Relaxed structures: P63/mmc WB2(0001) on Pna21 MgSiN2(120)

8 cells of WB2(0001) on 1 of MgSiN2(120), with [1-100] along [001]; the film is strained by +2.6% and −4.5% in the plane and +0.7% along its normal. The learned potential PET-MAD placed the film on the substrate, for up to three pairs of terminations. DFT then relaxed up to 6 Å on each side of the interface, with the rest of the substrate held and the rest of the film rigid, and the same atoms of each slab alone.

The interface (64 B, 28 Mg, 56 N, 28 Si and 32 W atoms), relaxed in r2SCAN+rVV10:
208
Lattice="4.9739 0 0 0 12.3389 0 0 0 46.08" pbc="T T F"
N 3.157 0.711 6.969
N 2.899 9.668 7.163
N 3.173 3.982 7.333
Mg 4.883 6.845 7.302
Mg 4.889 9.928 7.302
Si 4.661 0.737 7.521
N 2.875 6.804 7.51
Si 4.768 3.778 7.575
N 0.399 2.252 7.94
Mg 2.424 2.225 8.023
N 0.701 5.089 8.03
Mg 2.466 11.441 7.958
Si 2.456 8.383 8.143
Si 2.45 5.313 8.162
N 0.426 11.732 8.241
N 0.693 8.348 8.39
N 3.179 8.498 9.761
N 2.852 5.16 9.88
Si 4.892 8.528 9.936
Mg 4.963 5.429 10.04
Si 4.906 11.593 9.958
N 3.19 11.806 10.017
Mg 4.954 2.258 10.072
N 2.855 2.281 10.188
N 0.39 10.07 10.647
N 0.701 0.533 10.832
Si 2.433 0.73 10.912
Si 2.424 3.819 10.913
Mg 2.477 6.977 10.873
Mg 2.49 10.062 10.871
N 0.393 7.195 10.988
N 0.692 3.832 11.136
N 3.18 4.025 12.459
N 2.87 0.667 12.619
Mg 4.971 0.889 12.729
Si 4.909 4.029 12.682
Si 4.909 7.111 12.677
Mg 4.971 10.129 12.705
N 3.18 7.307 12.782
N 2.87 10.126 12.953
N 0.383 5.571 13.394
Mg 2.485 2.469 13.618
Mg 2.485 5.568 13.642
N 0.694 8.39 13.565
N 0.383 2.691 13.728
Si 2.422 8.586 13.67
Si 2.422 11.668 13.665
N 0.694 11.672 13.888
N 3.18 11.878 15.207
Si 4.909 2.625 15.425
N 2.87 8.52 15.367
Si 4.909 11.882 15.43
N 3.18 2.821 15.53
Mg 4.971 5.643 15.453
Mg 4.971 8.742 15.477
N 2.87 5.64 15.701
N 0.383 1.085 16.142
N 0.694 3.904 16.313
Mg 2.485 1.082 16.39
Si 2.422 4.1 16.418
Si 2.422 7.182 16.413
Mg 2.485 10.322 16.366
N 0.383 10.544 16.476
N 0.694 7.186 16.636
N 3.18 7.391 17.955
N 2.87 4.034 18.115
Mg 4.971 1.157 18.201
Mg 4.971 4.256 18.225
Si 4.909 7.396 18.178
Si 4.909 10.477 18.173
N 3.18 10.674 18.278
N 2.87 1.154 18.449
N 0.383 8.938 18.89
Mg 2.485 5.836 19.114
Mg 2.485 8.935 19.138
N 0.694 11.756 19.061
Si 2.422 2.696 19.161
N 0.383 6.058 19.224
Si 2.422 11.953 19.166
N 0.694 2.7 19.384
N 3.174 2.905 20.72
Si 4.908 2.91 20.937
Si 4.912 5.99 20.921
Mg 4.973 9.02 20.943
N 2.877 11.903 20.856
N 3.179 6.171 21.017
Mg 4.969 12.128 20.965
N 2.873 9.005 21.178
N 0.381 4.449 21.649
N 0.693 7.283 21.776
Mg 2.484 1.352 21.899
Mg 2.478 4.46 21.921
Si 2.414 7.461 21.878
Si 2.425 10.551 21.877
N 0.362 1.573 22.004
N 0.704 10.582 22.088
N 3.21 10.74 23.41
N 2.896 7.377 23.558
Si 4.923 1.475 23.723
Mg 4.935 4.482 23.724
Mg 4.94 7.618 23.706
Si 4.937 10.746 23.65
N 3.197 1.684 23.885
N 2.918 4.53 24.057
N 0.419 12.275 24.385
N 0.7 2.793 24.519
Mg 2.485 9.158 24.504
N 0.41 9.398 24.617
Mg 2.462 12.226 24.57
Si 2.398 2.987 24.736
N 0.665 6.048 24.679
Si 2.38 6.119 24.662
W 0.605 2.96 26.735
W 0.564 6.089 26.661
W 0.544 9.204 26.653
W 0.551 12.245 26.741
W 3.142 1.457 26.836
W 3.129 4.54 26.796
W 3.104 7.598 26.87
W 3.118 10.687 26.905
B 1.377 1.443 28.287
B 3.897 3.001 28.315
B 1.38 4.528 28.278
B 3.892 6.064 28.33
B 1.367 7.619 28.307
B 1.366 10.707 28.308
B 3.887 12.249 28.348
B 3.89 9.152 28.357
B 0.605 2.993 28.928
B 3.076 4.529 28.942
B 0.604 6.072 28.936
B 0.602 9.16 28.939
B 0.6 12.246 28.936
B 3.074 1.456 28.952
B 3.064 7.608 28.973
B 3.065 10.705 28.981
W 1.376 1.448 30.548
W 1.38 4.535 30.537
W 1.367 7.617 30.544
W 3.875 2.993 30.559
W 3.875 6.063 30.562
W 3.88 9.152 30.573
W 1.363 10.696 30.555
W 3.877 12.258 30.569
B 3.023 1.447 32.174
B 4.698 1.447 32.175
B 0.536 2.99 32.174
B 2.211 2.989 32.175
B 3.023 4.532 32.174
B 4.698 4.532 32.175
B 0.536 6.074 32.174
B 2.211 6.074 32.175
B 3.023 7.617 32.174
B 4.698 7.616 32.175
B 0.536 9.159 32.174
B 2.211 9.159 32.175
B 3.023 10.702 32.174
B 4.698 10.701 32.175
B 0.536 12.244 32.174
B 2.211 12.243 32.175
W 1.378 1.447 33.791
W 3.865 2.989 33.791
W 1.378 4.532 33.791
W 3.865 6.074 33.791
W 1.378 7.616 33.791
W 3.865 9.159 33.791
W 1.378 10.701 33.791
W 3.865 12.243 33.791
B 3.068 1.445 35.35
B 0.581 2.988 35.35
B 3.068 4.53 35.35
B 0.581 6.072 35.35
B 3.068 7.615 35.35
B 0.581 9.157 35.35
B 3.068 10.7 35.35
B 0.581 12.242 35.35
B 1.376 1.447 35.998
B 3.863 2.99 35.998
B 1.376 4.532 35.998
B 3.863 6.074 35.998
B 1.376 7.617 35.998
B 3.863 9.159 35.998
B 1.376 10.702 35.998
B 3.863 12.244 35.998
W 3.071 1.449 37.592
W 0.584 2.991 37.592
W 3.071 4.533 37.592
W 0.584 6.076 37.592
W 3.071 7.618 37.592
W 0.584 9.16 37.592
W 3.071 10.703 37.592
W 0.584 12.245 37.592
B 1.426 1.448 39.194
B 4.724 1.448 39.184
B 2.237 2.99 39.184
B 3.913 2.991 39.194
B 1.426 4.533 39.194
B 4.724 4.532 39.184
B 2.237 6.075 39.184
B 3.913 6.075 39.194
B 1.426 7.618 39.194
B 4.724 7.617 39.184
B 2.237 9.16 39.184
B 3.913 9.16 39.194
B 1.426 10.702 39.194
B 4.724 10.702 39.184
B 2.237 12.244 39.184
B 3.913 12.245 39.194

The strained slab of P63/mmc WB2(0001) alone (64 B and 32 W atoms), relaxed in r2SCAN+rVV10:
96
Lattice="4.9739 0 0 0 12.3389 0 0 0 25.6" pbc="T T F"
W 3.063 1.451 6.595
W 0.576 2.993 6.595
W 3.063 4.535 6.595
W 0.576 6.078 6.595
W 3.063 7.62 6.595
W 0.577 9.163 6.595
W 3.063 10.705 6.595
W 0.576 12.247 6.595
B 1.355 1.451 8.093
B 3.842 2.993 8.093
B 1.355 4.535 8.093
B 3.842 6.078 8.093
B 1.355 7.62 8.093
B 3.842 9.162 8.093
B 1.355 10.705 8.093
B 3.842 12.247 8.093
B 3.043 1.451 8.716
B 0.556 2.993 8.716
B 3.043 4.535 8.716
B 0.556 6.078 8.716
B 3.043 7.62 8.716
B 0.556 9.162 8.716
B 3.043 10.705 8.716
B 0.556 12.247 8.716
W 1.349 1.451 10.336
W 3.836 2.993 10.336
W 1.349 4.535 10.336
W 3.836 6.078 10.336
W 1.349 7.62 10.336
W 3.836 9.162 10.336
W 1.349 10.705 10.336
W 3.836 12.247 10.336
B 2.992 1.451 11.954
B 4.668 1.45 11.955
B 0.505 2.993 11.954
B 2.181 2.993 11.955
B 2.992 4.536 11.954
B 4.668 4.535 11.955
B 0.505 6.078 11.954
B 2.181 6.077 11.955
B 2.992 7.62 11.954
B 4.668 7.62 11.955
B 0.505 9.163 11.954
B 2.181 9.162 11.955
B 2.992 10.705 11.954
B 4.668 10.704 11.955
B 0.505 12.248 11.954
B 2.181 12.247 11.955
W 1.347 1.45 13.571
W 3.834 2.993 13.571
W 1.347 4.535 13.571
W 3.834 6.077 13.571
W 1.347 7.62 13.571
W 3.834 9.162 13.571
W 1.347 10.704 13.571
W 3.834 12.247 13.571
B 3.037 1.449 15.13
B 0.55 2.991 15.13
B 3.037 4.534 15.13
B 0.55 6.076 15.13
B 3.037 7.618 15.13
B 0.55 9.161 15.13
B 3.037 10.703 15.13
B 0.55 12.245 15.13
B 1.346 1.451 15.778
B 3.833 2.993 15.778
B 1.346 4.536 15.778
B 3.833 6.078 15.778
B 1.346 7.62 15.778
B 3.833 9.163 15.778
B 1.346 10.705 15.778
B 3.833 12.248 15.778
W 3.04 1.452 17.372
W 0.553 2.994 17.372
W 3.04 4.537 17.372
W 0.553 6.079 17.372
W 3.04 7.622 17.372
W 0.553 9.164 17.372
W 3.04 10.706 17.372
W 0.553 12.249 17.372
B 1.395 1.452 18.974
B 4.694 1.451 18.965
B 2.207 2.994 18.965
B 3.882 2.994 18.974
B 1.395 4.536 18.974
B 4.694 4.536 18.965
B 2.207 6.078 18.965
B 3.882 6.079 18.974
B 1.395 7.621 18.974
B 4.694 7.621 18.965
B 2.207 9.163 18.965
B 3.882 9.164 18.974
B 1.395 10.706 18.974
B 4.694 10.705 18.965
B 2.207 12.248 18.965
B 3.882 12.248 18.974

The interface (64 B, 28 Mg, 56 N, 28 Si and 32 W atoms), relaxed in r2SCAN+rVV10:
208
Lattice="4.9739 0 0 0 12.3389 0 0 0 46.08" pbc="T T F"
N 3.157 0.711 7.072
N 2.899 9.668 7.265
N 3.173 3.982 7.435
Mg 4.883 6.845 7.404
Mg 4.889 9.928 7.404
Si 4.661 0.737 7.623
N 2.875 6.804 7.612
Si 4.768 3.778 7.678
N 0.399 2.252 8.043
Mg 2.424 2.225 8.125
N 0.701 5.089 8.133
Mg 2.466 11.441 8.06
Si 2.456 8.383 8.245
Si 2.45 5.313 8.264
N 0.426 11.732 8.344
N 0.693 8.348 8.492
N 3.179 8.498 9.863
N 2.852 5.16 9.982
Si 4.892 8.528 10.038
Mg 4.963 5.429 10.142
Si 4.906 11.593 10.06
N 3.19 11.806 10.12
Mg 4.954 2.258 10.174
N 2.855 2.281 10.291
N 0.39 10.07 10.749
N 0.701 0.533 10.935
Si 2.433 0.73 11.014
Si 2.424 3.819 11.015
Mg 2.477 6.977 10.976
Mg 2.49 10.062 10.974
N 0.393 7.195 11.09
N 0.692 3.832 11.238
N 3.18 4.025 12.561
N 2.87 0.667 12.721
Mg 4.971 0.889 12.831
Si 4.909 4.029 12.784
Si 4.909 7.111 12.779
Mg 4.971 10.129 12.807
N 3.18 7.307 12.884
N 2.87 10.126 13.055
N 0.383 5.571 13.496
Mg 2.485 2.469 13.72
Mg 2.485 5.568 13.744
N 0.694 8.39 13.667
N 0.383 2.691 13.83
Si 2.422 8.586 13.772
Si 2.422 11.668 13.767
N 0.694 11.672 13.99
N 3.18 11.878 15.309
Si 4.909 2.625 15.527
N 2.87 8.52 15.469
Si 4.909 11.882 15.532
N 3.18 2.821 15.632
Mg 4.971 5.643 15.555
Mg 4.971 8.742 15.579
N 2.87 5.64 15.803
N 0.383 1.085 16.244
N 0.694 3.904 16.415
Mg 2.485 1.082 16.492
Si 2.422 4.1 16.52
Si 2.422 7.182 16.515
Mg 2.485 10.322 16.468
N 0.383 10.544 16.578
N 0.694 7.186 16.738
N 3.18 7.391 18.057
N 2.87 4.034 18.217
Mg 4.971 1.157 18.303
Mg 4.971 4.256 18.327
Si 4.909 7.396 18.28
Si 4.909 10.477 18.275
N 3.18 10.674 18.381
N 2.87 1.154 18.551
N 0.383 8.938 18.993
Mg 2.485 5.836 19.216
Mg 2.485 8.935 19.24
N 0.694 11.756 19.163
Si 2.422 2.696 19.263
N 0.383 6.058 19.326
Si 2.422 11.953 19.268
N 0.694 2.7 19.486
N 3.192 2.896 20.8
Si 4.917 2.921 21.04
Si 4.907 6.007 21.02
N 2.873 11.903 20.962
N 3.18 6.207 21.103
Mg 4.972 9.033 21.065
Mg 0.002 12.133 21.083
N 2.858 9.025 21.297
N 0.382 4.461 21.733
Mg 2.479 4.466 21.933
N 0.689 7.284 21.902
Mg 2.502 1.357 21.97
Si 2.418 7.474 22.006
Si 2.425 10.566 22.014
N 0.416 1.602 22.141
N 0.696 10.603 22.252
N 3.183 10.78 23.542
N 2.879 7.393 23.685
Si 4.915 1.518 23.829
Mg 4.967 4.526 23.805
Mg 4.949 7.612 23.838
Si 4.896 10.743 23.795
N 3.2 1.722 23.862
N 2.868 4.529 23.93
N 0.379 12.303 24.592
Si 2.434 6.047 24.724
Mg 2.471 9.182 24.72
N 0.72 2.807 24.779
Si 2.522 3.037 24.769
N 0.379 9.403 24.778
Mg 2.49 12.292 24.767
N 0.692 6.061 24.922
B 0.177 12.276 26.237
B 0.214 2.981 26.319
B 0.181 6.12 26.344
B 0.15 9.247 26.291
B 3.432 3.011 26.622
B 3.391 6.113 26.593
B 2.613 7.693 26.748
B 2.652 10.743 26.749
B 2.641 1.441 26.8
B 2.602 4.552 26.793
B 3.441 9.203 26.808
B 0.99 10.784 26.845
B 3.488 12.266 26.806
B 0.986 1.422 26.876
B 0.966 4.516 26.901
B 0.97 7.71 26.881
W 4.311 1.474 28.32
W 1.762 2.988 28.329
W 4.288 4.572 28.291
W 1.748 6.12 28.312
W 4.286 7.653 28.302
W 1.75 9.221 28.346
W 4.306 10.72 28.328
W 1.773 12.263 28.354
B 0.989 1.474 29.918
B 3.485 3.02 29.881
B 0.987 4.561 29.902
B 3.484 6.108 29.868
B 0.99 7.651 29.907
B 3.485 9.189 29.892
B 0.992 10.735 29.924
B 3.487 12.273 29.899
B 4.272 1.48 30.507
B 1.8 3.02 30.523
B 4.274 4.565 30.492
B 1.799 6.106 30.514
B 4.276 7.645 30.5
B 1.798 9.191 30.53
B 4.274 10.731 30.514
B 1.8 12.274 30.534
W 0.998 1.478 32.122
W 3.485 3.021 32.122
W 0.998 4.563 32.122
W 3.485 6.105 32.122
W 0.998 7.648 32.122
W 3.485 9.19 32.122
W 0.998 10.732 32.122
W 3.485 12.275 32.122
B 2.651 1.478 33.737
B 4.327 1.477 33.738
B 0.164 3.02 33.737
B 1.84 3.02 33.738
B 2.651 4.562 33.737
B 4.327 4.562 33.738
B 0.164 6.105 33.737
B 1.84 6.104 33.738
B 2.651 7.647 33.737
B 4.327 7.647 33.738
B 0.164 9.19 33.737
B 1.84 9.189 33.738
B 2.651 10.732 33.737
B 4.327 10.732 33.738
B 0.164 12.274 33.737
B 1.84 12.274 33.738
W 0.997 1.476 35.336
W 3.484 3.018 35.336
W 0.997 4.561 35.336
W 3.484 6.103 35.336
W 0.997 7.645 35.336
W 3.484 9.188 35.336
W 0.997 10.73 35.336
W 3.484 12.272 35.336
B 4.288 1.476 36.924
B 1.801 3.018 36.924
B 4.288 4.561 36.924
B 1.801 6.103 36.924
B 4.288 7.645 36.924
B 1.801 9.188 36.924
B 4.288 10.73 36.924
B 1.801 12.272 36.924
B 1.006 1.475 37.567
B 3.493 3.018 37.567
B 1.006 4.56 37.567
B 3.493 6.103 37.567
B 1.006 7.645 37.567
B 3.493 9.187 37.567
B 1.006 10.73 37.567
B 3.493 12.272 37.567
W 4.27 1.476 39.068
W 1.783 3.018 39.068
W 4.27 4.56 39.068
W 1.783 6.103 39.068
W 4.27 7.645 39.068
W 1.783 9.187 39.068
W 4.27 10.73 39.068
W 1.783 12.272 39.068

The strained slab of P63/mmc WB2(0001) alone (64 B and 32 W atoms), relaxed in r2SCAN+rVV10:
96
Lattice="4.9739 0 0 0 12.3389 0 0 0 25.6" pbc="T T F"
B 0.979 1.484 6.616
B 2.654 1.484 6.604
B 0.167 3.026 6.604
B 3.466 3.026 6.616
B 0.979 4.569 6.616
B 2.654 4.569 6.604
B 0.167 6.111 6.604
B 3.466 6.111 6.616
B 0.979 7.653 6.616
B 2.654 7.653 6.604
B 0.167 9.196 6.604
B 3.466 9.196 6.616
B 0.979 10.738 6.616
B 2.654 10.738 6.604
B 0.167 12.28 6.604
B 3.466 12.28 6.616
W 4.316 1.484 8.232
W 1.829 3.026 8.232
W 4.316 4.569 8.232
W 1.829 6.111 8.232
W 4.316 7.653 8.232
W 1.829 9.196 8.232
W 4.316 10.738 8.232
W 1.829 12.28 8.232
B 1.034 1.484 9.818
B 3.521 3.026 9.818
B 1.034 4.568 9.818
B 3.521 6.111 9.818
B 1.034 7.653 9.818
B 3.521 9.195 9.818
B 1.034 10.738 9.818
B 3.521 12.28 9.818
B 4.318 1.484 10.426
B 1.831 3.026 10.426
B 4.318 4.568 10.426
B 1.831 6.111 10.426
B 4.318 7.653 10.426
B 1.831 9.195 10.426
B 4.318 10.738 10.426
B 1.831 12.28 10.426
W 1.032 1.484 12.029
W 3.519 3.026 12.029
W 1.032 4.569 12.029
W 3.519 6.111 12.029
W 1.032 7.653 12.029
W 3.519 9.196 12.029
W 1.032 10.738 12.029
W 3.519 12.28 12.029
B 2.685 1.483 13.645
B 4.361 1.483 13.646
B 0.198 3.026 13.645
B 1.874 3.025 13.646
B 2.685 4.568 13.645
B 4.361 4.568 13.646
B 0.198 6.11 13.645
B 1.874 6.11 13.646
B 2.685 7.653 13.645
B 4.361 7.652 13.646
B 0.198 9.195 13.645
B 1.874 9.195 13.646
B 2.685 10.738 13.645
B 4.361 10.737 13.646
B 0.198 12.28 13.645
B 1.874 12.28 13.646
W 1.032 1.482 15.244
W 3.518 3.024 15.244
W 1.032 4.566 15.244
W 3.518 6.109 15.244
W 1.032 7.651 15.244
W 3.518 9.193 15.244
W 1.032 10.736 15.244
W 3.518 12.278 15.244
B 4.322 1.481 16.832
B 1.836 3.024 16.832
B 4.322 4.566 16.832
B 1.836 6.109 16.832
B 4.322 7.651 16.832
B 1.836 9.193 16.832
B 4.322 10.736 16.832
B 1.836 12.278 16.832
B 1.041 1.481 17.474
B 3.528 3.023 17.474
B 1.041 4.566 17.474
B 3.528 6.108 17.474
B 1.041 7.651 17.474
B 3.528 9.193 17.474
B 1.041 10.735 17.474
B 3.528 12.278 17.474
W 4.304 1.481 18.975
W 1.817 3.023 18.975
W 4.304 4.566 18.975
W 1.817 6.108 18.975
W 4.304 7.651 18.975
W 1.817 9.193 18.975
W 4.304 10.735 18.975
W 1.817 12.278 18.975
